Relaxed surfaces of CsMo30P24Sb12 (Pm)

Miller indices refer to the conventional cell with roughly a = 5.6 Å, b = 9.7 Å, c = 23.6 Å, beta = 94.5°. A slab's termination, or an adsorbate's site, needn't be the most stable one. Unless it was free, the lattice is the bulk crystal's, which may come from another functional.

A (131) slab (4 Cs, 120 Mo, 96 P and 48 Sb atoms), relaxed in r2SCAN+rVV10 with the first 109 atoms held:
268
Lattice="19.4202 0 0 6.4392 23.8475 0 0 0 26.9588" pbc="T T F"
P 6.434 23.38 11.453
P 9.671 23.378 11.453
P 12.908 23.377 11.453
P 16.144 23.378 11.454
P 19.381 23.379 11.454
P 22.618 23.38 11.454
Mo 8.053 18.535 11.636
Mo 11.289 18.536 11.635
Mo 14.525 18.535 11.634
Mo 17.762 18.536 11.634
Mo 20.999 18.535 11.635
Mo 24.237 18.535 11.636
P 9.703 2.683 11.948
P 12.942 2.684 11.947
P 16.182 2.683 11.949
P 3.233 2.682 11.954
P 6.465 2.683 11.952
P 19.418 2.683 11.952
Mo 8.052 21.664 12.128
Mo 11.289 21.664 12.129
Mo 14.526 21.664 12.129
Mo 17.763 21.664 12.129
Mo 20.999 21.664 12.129
Mo 24.236 21.665 12.128
Sb 12.932 6.242 12.502
Sb 16.189 6.24 12.506
Sb 19.419 6.239 12.526
Sb 3.231 6.276 12.522
Sb 6.469 6.281 12.518
Sb 9.7 6.277 12.516
Mo 1.614 0.945 12.624
Mo 4.849 0.945 12.622
Mo 8.086 0.945 12.621
Mo 11.323 0.947 12.621
Mo 14.56 0.947 12.622
Mo 17.798 0.946 12.623
Sb 4.819 13.058 12.665
Sb 8.055 13.054 12.66
Sb 11.289 13.059 12.658
Sb 14.521 13.096 12.659
Sb 17.753 13.096 12.674
Sb 21.005 13.094 12.677
Mo 1.618 4.06 13.119
Mo 4.848 4.066 13.116
Mo 8.084 4.062 13.107
Mo 11.318 4.061 13.108
Mo 14.562 4.059 13.112
Mo 17.799 4.059 13.121
P 4.817 16.652 13.232
P 8.05 16.65 13.23
P 11.287 16.653 13.226
P 14.524 16.653 13.226
P 17.764 16.655 13.228
P 21.001 16.652 13.232
P 8.052 19.805 13.727
P 11.288 19.805 13.727
P 14.525 19.804 13.727
P 17.762 19.803 13.727
P 20.998 19.804 13.726
P 24.235 19.805 13.727
Mo 6.432 14.978 13.912
Mo 9.669 14.981 13.905
Mo 12.9 14.987 13.909
Mo 16.144 14.987 13.912
Mo 19.38 14.985 13.919
Mo 22.622 14.979 13.915
Cs 14.541 9.433 13.972
P 8.052 22.94 14.221
P 11.288 22.941 14.222
P 14.525 22.943 14.222
P 17.762 22.944 14.222
P 20.998 22.943 14.222
P 24.235 22.941 14.221
Mo 6.433 18.099 14.403
Mo 9.669 18.098 14.402
Mo 12.906 18.099 14.402
Mo 16.143 18.098 14.403
Mo 19.381 18.099 14.405
Mo 22.617 18.098 14.405
P 1.609 2.246 14.721
P 4.847 2.247 14.716
P 8.086 2.247 14.716
P 11.326 2.246 14.717
P 14.562 2.246 14.72
P 17.797 2.246 14.722
Mo 6.433 21.227 14.897
Mo 9.67 21.227 14.897
Mo 12.907 21.228 14.898
Mo 16.143 21.228 14.897
Mo 19.38 21.228 14.896
Mo 22.616 21.227 14.896
Sb 1.613 5.844 15.286
Sb 4.844 5.84 15.284
Sb 8.076 5.806 15.27
Sb 11.333 5.804 15.274
Sb 14.563 5.802 15.294
Sb 17.795 5.839 15.291
Mo 3.23 0.509 15.389
Mo 6.467 0.51 15.389
Mo 9.704 0.51 15.39
Mo 12.942 0.51 15.392
Mo 16.178 0.508 15.392
Mo 19.414 0.508 15.391
Sb 6.433 12.622 15.426
Sb 19.383 12.621 15.433
Sb 22.619 12.617 15.428
Sb 9.665 12.66 15.427
Sb 12.897 12.659 15.442
Sb 16.149 12.657 15.445
P 14.565 20.548 8.186
P 17.749 20.547 8.202
P 8.051 20.553 8.169
P 11.279 20.612 8.225
P 20.998 20.642 8.17
P 24.238 20.617 8.221
Mo 13.873 16.579 8.316
Mo 18.464 16.57 8.291
Mo 16.148 16.099 8.463
P 8.056 23.806 8.668
P 11.289 23.805 8.666
P 14.532 23.794 8.67
P 17.759 23.804 8.666
P 20.997 23.817 8.658
P 24.246 23.82 8.658
Mo 11.272 16.838 8.795
Mo 21.058 16.765 8.789
Mo 4.796 16.882 8.866
Sb 22.7 14.389 9.004
Sb 6.376 14.454 9.038
Sb 9.636 14.55 9.015
Mo 16.161 18.899 9.008
Mo 12.942 19.021 9.033
Mo 22.574 19.011 9.048
P 11.316 3.112 9.148
Mo 6.414 19.022 9.063
Mo 9.68 19.014 9.066
Mo 19.385 19.002 9.052
P 1.622 3.11 9.152
P 4.851 3.114 9.158
P 8.08 3.111 9.155
P 14.56 3.109 9.152
P 17.804 3.11 9.151
Sb 12.812 14.16 9.168
Sb 19.418 14.154 9.187
Mo 6.444 22.105 9.407
Mo 9.662 22.1 9.408
Mo 12.912 22.092 9.428
Mo 16.15 22.074 9.401
Mo 19.379 22.093 9.415
Mo 22.625 22.1 9.418
Sb 16.134 13.599 9.654
Sb 4.851 6.589 9.796
Sb 8.096 6.584 9.783
Sb 11.324 6.613 9.827
Sb 14.553 6.607 9.822
Sb 17.79 6.574 9.771
Sb 21.036 6.597 9.812
Mo 3.237 1.36 9.921
Mo 6.471 1.36 9.92
Mo 9.704 1.353 9.916
Mo 12.937 1.358 9.916
Mo 16.178 1.357 9.915
Mo 19.419 1.361 9.92
Mo 3.232 4.42 10.396
Mo 6.469 4.417 10.396
Mo 9.703 4.415 10.39
Mo 12.938 4.409 10.381
Mo 16.176 4.41 10.384
Mo 19.424 4.411 10.387
Cs 19.312 10.218 10.544
P 6.529 16.984 10.457
P 9.592 16.989 10.48
P 12.947 17.028 10.518
P 19.318 17.029 10.495
Cs 6.519 10.191 10.552
P 22.633 17.002 10.61
P 16.141 17.087 10.585
P 16.146 20.25 10.978
P 6.43 20.275 11.002
P 9.677 20.268 11.006
P 12.907 20.272 11.012
P 19.381 20.28 11.007
P 22.614 20.274 11.008
Mo 14.52 15.399 11.131
Mo 17.749 15.405 11.137
Mo 8.048 15.352 11.234
Mo 11.267 15.41 11.221
Mo 21.006 15.411 11.205
Mo 4.848 15.395 11.256
Mo 12.946 3.65 15.909
Mo 3.229 3.661 15.895
Mo 6.461 3.657 15.904
Mo 9.702 3.656 15.903
Mo 16.184 3.655 15.904
Mo 19.413 3.661 15.895
P 9.637 16.202 15.936
P 22.604 16.252 15.905
P 6.465 16.216 16.001
P 12.908 16.242 15.962
P 16.151 16.232 15.974
P 19.396 16.243 15.956
Mo 4.773 14.612 16.462
Mo 21.037 14.612 16.488
P 9.664 19.379 16.515
P 12.915 19.358 16.547
P 16.162 19.359 16.548
P 22.622 19.357 16.537
Mo 11.243 14.621 16.639
Mo 14.505 14.61 16.628
Mo 17.795 14.604 16.59
P 6.422 19.342 16.552
P 19.382 19.35 16.556
Mo 8.094 14.592 16.792
Mo 11.263 17.706 16.947
Cs 8.022 9.278 16.966
Mo 4.789 17.657 16.986
Mo 8.079 17.705 16.988
Mo 14.538 17.683 16.994
Mo 17.779 17.66 17.014
Mo 21.032 17.676 16.989
P 6.431 22.507 17.02
P 9.667 22.502 17.028
P 12.91 22.507 17.022
P 16.146 22.504 17.023
P 19.386 22.507 17.017
P 22.622 22.503 17.026
Mo 8.045 20.839 17.392
Mo 11.291 20.841 17.39
Mo 14.53 20.84 17.398
Mo 17.77 20.848 17.408
Mo 21.003 20.846 17.397
Mo 24.234 20.839 17.399
P 3.231 1.819 17.602
P 6.467 1.812 17.608
P 9.708 1.812 17.6
P 12.94 1.811 17.617
P 16.18 1.816 17.612
P 19.417 1.82 17.605
Mo 1.612 0.154 17.877
Mo 4.847 0.154 17.877
Mo 8.086 0.155 17.881
Mo 11.325 0.151 17.881
Mo 14.564 0.155 17.878
Mo 17.798 0.157 17.88
Mo 1.616 3.39 18.146
Mo 4.852 3.383 18.153
Mo 8.086 3.368 18.163
Mo 11.324 3.378 18.163
Mo 14.559 3.37 18.166
Mo 17.797 3.382 18.154
Sb 3.232 5.6 18.308
Sb 6.473 5.581 18.33
Sb 9.703 5.581 18.306
Sb 12.95 5.589 18.313
Sb 16.175 5.589 18.331
Sb 19.411 5.602 18.301
Sb 9.907 12.686 18.274
P 4.294 15.884 18.643
P 21.472 15.901 18.622
Sb 19.614 13.906 18.747
P 17.948 15.941 18.714
P 14.515 16.038 18.737
P 10.981 16.076 18.692
P 8.767 16.176 18.705
Sb 5.348 13.548 18.831
Sb 16.198 14.046 18.897
Sb 12.825 14.116 18.944
Sb 7.999 14.123 19.865

A (100) slab (2 Cs, 60 Mo, 48 P and 24 Sb atoms), relaxed in r2SCAN+rVV10 with the first 55 atoms held:
134
Lattice="9.7071 0 0 0 23.627 0 0 0 26.8368" pbc="T T F"
Mo 0 23.194 11.474
Mo 3.235 23.193 11.473
Mo 6.472 23.193 11.473
Mo 0 2.726 11.718
Mo 3.237 2.724 11.719
Mo 6.47 2.724 11.719
Sb 4.854 14.724 11.75
Sb 1.628 14.766 11.756
Sb 8.079 14.766 11.756
Mo 0 5.867 11.96
Mo 3.243 5.869 11.961
Mo 6.464 5.869 11.961
P 1.622 18.357 12.034
P 4.854 18.354 12.038
P 8.086 18.357 12.034
P 1.618 21.537 12.282
P 4.854 21.539 12.282
P 8.089 21.537 12.282
Cs 0 11.292 12.405
P 1.618 1.079 12.528
P 4.854 1.076 12.528
P 8.089 1.079 12.528
P 1.62 4.259 12.773
P 4.854 4.259 12.779
P 8.087 4.259 12.773
Sb 1.632 7.85 13.057
Sb 8.075 7.85 13.057
Sb 4.854 7.89 13.056
Mo 1.624 16.677 13.783
Mo 4.854 16.669 13.78
Mo 8.083 16.677 13.783
Mo 1.619 19.819 14.023
Mo 4.854 19.819 14.023
Mo 8.088 19.819 14.023
Mo 1.617 22.977 14.268
Mo 4.854 22.977 14.268
Mo 8.09 22.977 14.268
Mo 1.619 2.509 14.513
Mo 4.854 2.507 14.514
Mo 8.088 2.509 14.513
Sb 3.24 14.512 14.546
Sb 6.467 14.512 14.546
Sb 0 14.55 14.562
Mo 1.625 5.651 14.759
Mo 4.854 5.657 14.76
Mo 8.082 5.651 14.759
P 0 18.142 14.828
P 3.239 18.139 14.83
P 6.468 18.139 14.83
P 0 21.32 15.077
P 3.235 21.322 15.077
P 6.472 21.322 15.077
P 0 0.862 15.323
P 3.235 0.86 15.323
P 6.472 0.86 15.323
Sb 0 14.733 8.708
Sb 3.235 14.735 8.712
Sb 6.472 14.735 8.712
Mo 1.615 16.956 8.69
Mo 4.854 16.954 8.694
Mo 8.092 16.956 8.69
Mo 1.62 20.204 8.71
Mo 4.854 20.201 8.708
Mo 8.087 20.204 8.71
Sb 0 8.282 8.81
Mo 4.854 23.405 8.947
Mo 1.624 23.401 8.954
Mo 8.083 23.401 8.954
P 0 18.565 9.098
P 3.235 18.56 9.115
P 6.472 18.56 9.115
Mo 1.632 2.962 9.197
Mo 4.854 3.004 9.225
Mo 8.075 2.962 9.197
P 0 21.766 9.443
P 3.24 21.765 9.448
P 6.467 21.765 9.448
P 0 1.316 9.683
P 3.246 1.321 9.708
P 6.461 1.321 9.708
Mo 1.508 6.209 9.684
Mo 8.199 6.209 9.684
Mo 4.854 6.271 9.801
P 3.21 4.58 9.86
P 6.497 4.58 9.86
P 0 4.461 9.954
Sb 3.091 8.382 10.165
Sb 6.616 8.382 10.165
Mo 0 16.865 10.953
Mo 3.242 16.858 10.964
Mo 6.465 16.858 10.964
Mo 0 20.028 11.204
Mo 3.237 20.029 11.205
Mo 6.47 20.029 11.205
P 0 4.03 15.474
P 3.242 4.029 15.481
P 6.465 4.029 15.481
Sb 0 7.683 15.921
Sb 3.233 7.735 15.966
Sb 6.474 7.735 15.966
Mo 0 16.541 16.525
Mo 3.242 16.533 16.519
Mo 6.465 16.533 16.519
Mo 0 19.625 16.755
Mo 3.238 19.625 16.754
Mo 6.469 19.625 16.754
Mo 0 22.768 17.002
Mo 3.236 22.767 17.003
Mo 6.471 22.767 17.003
Mo 0 2.285 17.215
Mo 3.239 2.284 17.216
Mo 6.468 2.284 17.216
Sb 4.854 14.383 17.249
Sb 1.629 14.45 17.344
Sb 8.078 14.45 17.344
Mo 0 5.345 17.431
Mo 3.236 5.351 17.434
Mo 6.471 5.351 17.434
P 1.621 17.941 17.656
P 4.854 17.933 17.658
P 8.086 17.941 17.656
P 1.618 21.103 17.906
P 4.854 21.103 17.904
P 8.089 21.103 17.906
P 1.618 0.652 18.14
P 4.854 0.654 18.14
P 8.089 0.652 18.14
Cs 0 10.916 18.083
P 1.619 3.805 18.349
P 8.088 3.805 18.349
P 4.854 3.814 18.355
Sb 1.622 7.261 18.631
Sb 4.854 7.297 18.596
Sb 8.085 7.261 18.631

A (10-1) slab (2 Cs, 60 Mo, 48 P and 24 Sb atoms), relaxed in r2SCAN+rVV10 with the first 52 atoms held:
134
Lattice="9.7071 0 0 0 23.8574 0 0 0 27.9369" pbc="T T F"
Mo 0 0.889 11.958
Mo 3.235 0.888 11.958
Mo 6.472 0.888 11.958
P 1.62 5.755 12.121
P 4.854 5.756 12.127
P 8.087 5.755 12.121
Mo 0 21.618 12.46
Mo 3.237 21.618 12.46
Mo 6.47 21.618 12.46
P 1.618 2.605 12.629
P 4.854 2.603 12.629
P 8.089 2.605 12.629
Mo 0 18.508 12.957
Mo 3.242 18.5 12.957
Mo 6.465 18.5 12.957
P 1.618 23.325 13.132
P 4.854 23.327 13.132
P 8.089 23.325 13.132
P 1.622 20.175 13.636
P 4.854 20.173 13.64
P 8.086 20.175 13.636
Mo 1.625 7.574 13.726
Mo 4.854 7.58 13.726
Mo 8.082 7.574 13.726
Mo 1.619 4.461 14.224
Mo 4.854 4.459 14.225
Mo 8.088 4.461 14.224
Sb 1.628 16.619 14.207
Sb 4.854 16.577 14.211
Sb 8.079 16.619 14.207
Sb 0 9.752 14.309
Sb 3.239 9.792 14.319
Sb 6.468 9.792 14.319
Mo 1.617 1.333 14.726
Mo 4.854 1.332 14.726
Mo 8.09 1.333 14.726
P 0 6.199 14.888
P 3.239 6.199 14.892
P 6.468 6.199 14.892
Mo 1.619 22.062 15.227
Mo 4.854 22.062 15.227
Mo 8.088 22.062 15.227
P 3.235 3.048 15.397
P 6.472 3.048 15.397
P 0 3.05 15.397
Cs 0 13.393 15.652
Mo 4.854 18.943 15.729
Mo 1.624 18.951 15.73
Mo 8.083 18.951 15.73
P 0 23.769 15.9
P 3.235 23.77 15.9
P 6.472 23.77 15.9
Sb 0 8.516 7.072
Sb 3.087 9.101 8.536
Sb 6.62 9.101 8.536
Mo 1.488 6.893 8.629
Mo 8.219 6.893 8.629
Mo 4.854 6.991 8.734
Mo 1.64 3.635 8.93
Mo 8.067 3.635 8.93
Mo 4.854 3.696 8.951
Cs 0 12.016 9.053
P 3.208 5.376 9.228
P 6.499 5.376 9.228
P 0 5.245 9.34
Mo 1.63 0.485 9.469
Mo 4.854 0.479 9.451
Mo 8.077 0.485 9.469
P 0 2.159 9.799
P 3.255 2.168 9.824
P 6.452 2.168 9.824
Sb 0 15.936 9.812
Mo 4.854 21.141 9.995
Mo 1.633 21.183 9.964
Mo 8.074 21.183 9.964
P 0 22.863 10.308
P 3.25 22.861 10.342
P 6.457 22.861 10.342
Mo 1.497 17.995 10.683
Mo 8.21 17.995 10.683
Mo 4.854 17.942 10.823
P 3.207 19.627 10.762
P 6.5 19.627 10.762
Mo 0 7.062 10.925
P 0 19.761 10.862
Mo 3.26 7.154 10.95
Mo 6.447 7.154 10.95
Sb 3.087 15.878 11.346
Sb 6.62 15.878 11.346
Mo 3.239 4.024 11.427
Mo 6.468 4.024 11.427
Sb 1.567 9.29 11.372
Sb 8.14 9.29 11.372
Sb 4.854 9.356 11.431
Mo 0 4.009 11.456
P 0 20.625 16.308
P 3.242 20.628 16.314
P 6.465 20.628 16.314
Mo 0 7.926 16.447
Mo 3.239 7.933 16.444
Mo 6.468 7.933 16.444
Mo 0 4.876 16.928
Mo 3.239 4.877 16.93
Mo 6.468 4.877 16.93
Sb 4.854 10.135 16.985
Sb 1.627 10.088 17.062
Sb 8.08 10.088 17.062
Sb 0 17.02 17.086
Sb 3.234 16.97 17.093
Sb 6.473 16.97 17.093
Mo 0 1.765 17.432
Mo 3.237 1.765 17.434
Mo 6.47 1.765 17.434
P 1.62 6.627 17.689
P 4.854 6.637 17.692
P 8.087 6.627 17.689
Mo 0 22.508 17.902
Mo 3.237 22.509 17.905
Mo 6.47 22.509 17.905
P 1.618 3.495 18.195
P 4.854 3.499 18.194
P 8.089 3.495 18.195
Mo 0 19.48 18.366
Mo 3.236 19.469 18.362
Mo 6.471 19.469 18.362
P 1.618 0.349 18.692
P 4.854 0.346 18.691
P 8.09 0.349 18.692
P 1.622 21.078 19.156
P 4.854 21.07 19.16
P 8.085 21.078 19.156
Sb 1.621 17.64 19.696
Sb 4.854 17.632 19.687
Sb 8.086 17.64 19.696

A (101) slab (2 Cs, 60 Mo, 48 P and 24 Sb atoms), relaxed in r2SCAN+rVV10 with the first 64 atoms held:
134
Lattice="9.7071 0 0 0 24.7016 0 0 0 29.7283" pbc="T T F"
P 0 1.746 12.419
P 3.239 1.745 12.423
P 6.468 1.745 12.423
Mo 0 21.327 12.767
Mo 3.235 21.327 12.766
Mo 6.472 21.327 12.766
P 1.618 19.53 13.179
P 4.854 19.532 13.18
P 8.089 19.53 13.179
Sb 0 5.182 13.495
Sb 3.239 5.213 13.521
Sb 6.468 5.213 13.521
Mo 4.854 14.45 13.537
Mo 1.624 14.456 13.541
Mo 8.083 14.456 13.541
Mo 0 24.349 13.72
Mo 3.237 24.347 13.72
Mo 6.47 24.347 13.72
Sb 0 12.208 13.819
Sb 3.24 12.175 13.795
Sb 6.467 12.175 13.795
P 1.618 22.561 14.136
P 4.854 22.558 14.135
P 8.089 22.561 14.136
Mo 1.619 17.462 14.487
Mo 4.854 17.463 14.487
Mo 8.088 17.462 14.487
Mo 0 2.652 14.666
Mo 3.243 2.654 14.668
Mo 6.464 2.654 14.668
P 0 15.647 14.891
P 3.239 15.644 14.893
P 6.468 15.644 14.893
P 1.62 0.902 15.094
P 4.854 0.9 15.1
P 8.087 0.902 15.094
Mo 1.617 20.483 15.44
Mo 4.854 20.483 15.44
Mo 8.09 20.483 15.44
P 0 18.686 15.853
P 3.235 18.688 15.854
P 6.472 18.688 15.854
Sb 1.632 4.335 16.183
Sb 8.075 4.335 16.183
Sb 4.854 4.375 16.192
Mo 0 13.615 16.211
Mo 3.242 13.609 16.207
Mo 6.465 13.609 16.207
Cs 0 7.835 16.328
Mo 1.619 23.505 16.393
Mo 4.854 23.503 16.394
Mo 8.088 23.505 16.393
Sb 4.854 11.327 16.466
Sb 1.628 11.366 16.481
Sb 8.079 11.366 16.481
P 0 21.718 16.81
P 3.235 21.716 16.809
P 6.472 21.716 16.809
Mo 0 16.618 17.16
Mo 3.237 16.618 17.16
Mo 6.47 16.618 17.16
P 1.622 14.801 17.565
P 4.854 14.798 17.568
P 8.086 14.801 17.565
Sb 0 13.734 8.122
Sb 3.235 13.733 8.117
Sb 6.472 13.733 8.117
Mo 1.617 15.891 8.635
Mo 4.854 15.886 8.64
Mo 8.09 15.891 8.635
P 3.236 17.347 9.423
P 6.471 17.347 9.423
P 0 17.352 9.415
Mo 1.619 19.031 9.39
Mo 4.854 19.031 9.391
Mo 8.088 19.031 9.39
Mo 1.618 22.086 10.343
Mo 4.854 22.087 10.343
Mo 8.089 22.086 10.343
P 0 20.38 10.471
P 3.236 20.38 10.472
P 6.471 20.38 10.472
Mo 0 15.268 10.818
Mo 3.236 15.26 10.823
Mo 6.471 15.26 10.823
Sb 1.618 13.038 11.046
Sb 4.854 13.018 11.028
Sb 8.089 13.038 11.046
Mo 4.854 0.42 11.348
Cs 0 9.325 11.322
Mo 1.619 0.421 11.352
Mo 8.088 0.421 11.352
P 0 23.413 11.418
P 3.236 23.412 11.418
P 6.471 23.412 11.418
Mo 0 18.299 11.79
Mo 3.237 18.298 11.792
Mo 6.47 18.298 11.792
P 1.618 16.48 12.208
P 4.854 16.476 12.209
P 8.089 16.48 12.208
Mo 1.626 3.349 12.39
Mo 8.081 3.349 12.39
Mo 4.854 3.357 12.402
Mo 1.62 1.792 17.451
Mo 4.854 1.794 17.45
Mo 8.087 1.792 17.451
P 3.238 0.049 17.707
P 6.469 0.049 17.707
P 0 0.05 17.705
Mo 0 19.646 18.059
Mo 3.235 19.645 18.06
Mo 6.472 19.645 18.06
P 1.618 17.825 18.598
P 4.854 17.828 18.598
P 8.089 17.825 18.598
Sb 0 3.54 19.043
Mo 0 22.65 18.988
Mo 3.236 22.649 18.988
Mo 6.471 22.649 18.988
Sb 3.237 3.541 19.054
Sb 6.47 3.541 19.054
P 1.617 20.853 19.509
P 4.854 20.853 19.51
P 8.09 20.853 19.509
Mo 0 0.871 19.92
Mo 3.236 0.868 19.922
Mo 6.471 0.868 19.922
P 1.617 23.86 20.446
P 4.854 23.857 20.448
P 8.09 23.86 20.446
Sb 1.618 2.486 21.504
Sb 4.854 2.483 21.507
Sb 8.089 2.486 21.504

A (20-1) slab (4 Cs, 120 Mo, 96 P and 48 Sb atoms), relaxed in r2SCAN+rVV10 with the first 103 atoms held:
268
Lattice="9.7071 0 0 0 47.1528 0 0 0 27.3831" pbc="T T F"
Sb 0 8.527 11.83
Sb 3.239 8.565 11.844
Sb 6.468 8.565 11.844
Sb 1.632 32.105 11.845
Sb 4.854 32.145 11.839
Sb 8.075 32.105 11.845
P 0 4.93 11.987
P 3.239 4.93 11.991
P 6.468 4.93 11.991
P 1.62 28.507 11.989
P 4.854 28.506 11.995
P 8.087 28.507 11.989
P 0 1.743 12.123
P 3.235 1.741 12.123
P 6.472 1.741 12.123
P 1.618 25.319 12.123
P 4.854 25.317 12.123
P 8.089 25.319 12.123
P 1.618 22.144 12.254
P 4.854 22.145 12.255
P 8.089 22.144 12.254
P 0 45.72 12.255
P 3.235 45.722 12.255
P 6.472 45.722 12.255
P 1.622 18.956 12.385
P 4.854 18.954 12.389
P 8.086 18.956 12.385
P 0 42.535 12.383
P 3.239 42.533 12.386
P 6.468 42.533 12.386
Sb 4.854 15.316 12.534
Sb 1.628 15.358 12.534
Sb 8.079 15.358 12.534
Sb 0 38.936 12.546
Sb 3.24 38.897 12.534
Sb 6.467 38.897 12.534
Cs 0 11.985 13.591
Mo 0 6.546 13.792
Mo 3.243 6.549 13.793
Mo 6.464 6.549 13.793
Mo 1.625 30.124 13.796
Mo 4.854 30.13 13.797
Mo 8.082 30.124 13.796
Mo 0 3.398 13.924
Mo 3.237 3.397 13.925
Mo 6.47 3.397 13.925
Mo 1.619 26.974 13.925
Mo 4.854 26.973 13.925
Mo 8.088 26.974 13.925
Mo 0 0.232 14.056
Mo 3.235 0.232 14.056
Mo 6.472 0.232 14.056
Mo 1.617 23.809 14.056
Mo 4.854 23.809 14.056
Mo 8.09 23.809 14.056
Mo 1.619 20.644 14.187
Mo 4.854 20.644 14.187
Mo 8.088 20.644 14.187
Mo 0 44.22 14.187
Mo 3.237 44.22 14.187
Mo 6.47 44.22 14.187
Mo 1.624 17.495 14.321
Mo 4.854 17.488 14.319
Mo 8.083 17.495 14.321
Mo 0 41.073 14.316
Mo 3.242 41.065 14.315
Mo 6.465 41.065 14.315
Sb 1.632 8.645 14.646
Sb 8.075 8.645 14.646
Sb 4.854 8.685 14.64
Sb 0 32.219 14.631
Sb 3.239 32.257 14.645
Sb 6.468 32.257 14.645
P 1.62 5.046 14.79
P 4.854 5.046 14.796
P 8.087 5.046 14.79
P 0 28.622 14.788
P 3.239 28.622 14.792
P 6.468 28.622 14.792
P 1.618 1.859 14.924
P 4.854 1.856 14.924
P 8.089 1.859 14.924
P 0 25.436 14.924
P 3.235 25.433 14.924
P 6.472 25.433 14.924
P 0 22.259 15.056
P 3.235 22.261 15.056
P 6.472 22.261 15.056
P 1.618 45.836 15.055
P 4.854 45.838 15.055
P 8.089 45.836 15.055
P 0 19.074 15.184
P 3.239 19.072 15.187
P 6.468 19.072 15.187
P 1.622 42.649 15.186
P 4.854 42.647 15.19
P 8.086 42.649 15.186
Sb 3.24 15.437 15.335
Sb 6.467 15.437 15.335
Sb 0 15.476 15.347
Sb 4.854 39.009 15.335
Sb 1.628 39.05 15.335
Sb 8.079 39.05 15.335
Mo 0 3.226 8.594
Mo 3.237 3.225 8.593
Mo 6.47 3.225 8.593
Mo 1.622 26.79 8.592
Mo 4.854 26.789 8.588
Mo 8.085 26.79 8.592
Mo 0 0.017 8.704
Mo 3.236 0.018 8.702
Mo 6.471 0.018 8.702
Mo 0 6.468 8.709
Mo 3.237 6.472 8.715
Mo 6.471 6.472 8.715
Mo 1.618 23.584 8.705
Mo 4.854 23.581 8.702
Mo 8.089 23.584 8.705
Mo 1.615 30.017 8.687
Mo 4.854 30.042 8.703
Mo 8.092 30.017 8.687
Sb 0 32.215 8.682
Sb 1.617 8.689 8.808
Sb 4.854 8.692 8.815
Sb 8.09 8.689 8.808
Sb 3.22 32.245 8.826
Sb 6.487 32.245 8.826
Mo 1.618 20.376 8.858
Mo 4.854 20.376 8.857
Mo 8.089 20.376 8.858
Mo 0 43.969 8.855
Mo 3.238 43.97 8.852
Mo 6.469 43.97 8.852
P 0 28.402 9.046
P 1.619 4.847 9.057
P 4.854 4.847 9.068
P 8.088 4.847 9.057
P 3.241 28.411 9.07
P 6.466 28.411 9.07
Mo 1.618 17.152 9.24
Mo 4.854 17.152 9.243
Mo 8.089 17.152 9.24
Mo 0 40.775 9.206
Mo 3.238 40.758 9.219
Mo 6.469 40.758 9.219
P 1.618 1.635 9.266
P 4.854 1.634 9.265
P 8.089 1.635 9.266
P 0 25.202 9.264
P 3.239 25.2 9.266
P 6.468 25.2 9.266
P 0 22.018 9.397
P 3.236 22.017 9.397
P 6.471 22.017 9.397
Sb 1.621 38.584 9.43
Sb 8.086 38.584 9.43
P 1.619 45.605 9.396
P 4.854 45.608 9.398
P 8.088 45.605 9.396
Sb 0 14.95 9.538
Sb 3.237 14.947 9.522
Sb 6.47 14.947 9.522
P 0 18.798 9.452
P 3.235 18.799 9.46
P 6.472 18.799 9.46
Sb 4.854 38.557 9.535
P 1.623 42.402 9.458
P 4.854 42.401 9.473
P 8.084 42.402 9.458
Cs 0 35.427 10.905
Mo 1.624 6.467 10.977
Mo 4.854 6.471 10.984
Mo 8.083 6.467 10.977
Mo 0 30.043 10.952
Mo 3.244 30.041 10.975
Mo 6.463 30.041 10.975
Mo 1.619 3.292 11.097
Mo 4.854 3.29 11.098
Mo 8.088 3.292 11.097
Mo 0 26.867 11.095
Mo 3.238 26.864 11.097
Mo 6.469 26.864 11.097
Mo 1.618 0.117 11.222
Mo 4.854 0.118 11.223
Mo 8.089 0.117 11.222
Mo 0 23.691 11.222
Mo 3.236 23.69 11.222
Mo 6.471 23.69 11.222
Mo 0 20.515 11.359
Mo 3.237 20.516 11.36
Mo 6.47 20.516 11.36
Mo 1.619 44.096 11.359
Mo 4.854 44.098 11.36
Mo 8.088 44.096 11.359
Mo 0 17.345 11.499
Mo 3.241 17.339 11.503
Mo 6.466 17.339 11.503
Mo 1.623 40.916 11.484
Mo 4.854 40.917 11.499
Mo 8.084 40.916 11.484
Mo 1.626 6.584 16.543
Mo 4.854 6.598 16.541
Mo 8.082 6.584 16.543
Mo 0 30.16 16.54
Mo 3.243 30.163 16.539
Mo 6.464 30.163 16.539
Cs 0 35.681 16.632
Mo 1.621 3.493 16.662
Mo 4.854 3.493 16.661
Mo 8.086 3.493 16.662
Mo 0 27.069 16.661
Mo 3.238 27.068 16.662
Mo 6.469 27.068 16.662
Mo 1.616 0.347 16.795
Mo 4.854 0.346 16.796
Mo 8.091 0.347 16.795
Mo 0 23.922 16.795
Mo 3.234 23.922 16.796
Mo 6.473 23.922 16.796
Mo 0 20.775 16.922
Mo 3.239 20.775 16.921
Mo 6.468 20.775 16.921
Mo 1.621 44.352 16.923
Mo 4.854 44.351 16.921
Mo 8.086 44.352 16.923
Mo 0 17.685 17.061
Mo 3.245 17.676 17.055
Mo 6.462 17.676 17.055
Mo 1.624 41.264 17.059
Mo 4.854 41.25 17.055
Mo 8.083 41.264 17.059
Sb 4.854 32.289 17.343
Sb 3.231 8.701 17.37
Sb 6.476 8.701 17.37
Sb 1.63 32.22 17.43
Sb 8.077 32.22 17.43
Sb 0 8.604 17.494
P 0 5.141 17.619
P 3.24 5.146 17.625
P 6.468 5.146 17.625
P 1.619 28.718 17.619
P 4.854 28.72 17.624
P 8.088 28.718 17.619
P 0 1.976 17.76
P 3.235 1.972 17.76
P 6.472 1.972 17.76
P 1.617 25.549 17.759
P 4.854 25.546 17.759
P 8.09 25.549 17.759
P 1.618 22.378 17.892
P 4.854 22.382 17.891
P 8.089 22.378 17.892
P 0 45.955 17.89
P 3.236 45.958 17.89
P 6.471 45.958 17.89
Sb 4.854 15.623 18.026
P 1.621 19.211 18.014
P 4.854 19.206 18.019
P 8.086 19.211 18.014
Sb 3.231 39.212 18.041
Sb 6.476 39.212 18.041
P 0 42.791 18.015
P 3.24 42.782 18.016
P 6.468 42.782 18.016
Sb 1.634 15.727 18.15
Sb 8.073 15.727 18.15
Sb 0 39.306 18.16
Cs 0 12.258 18.6
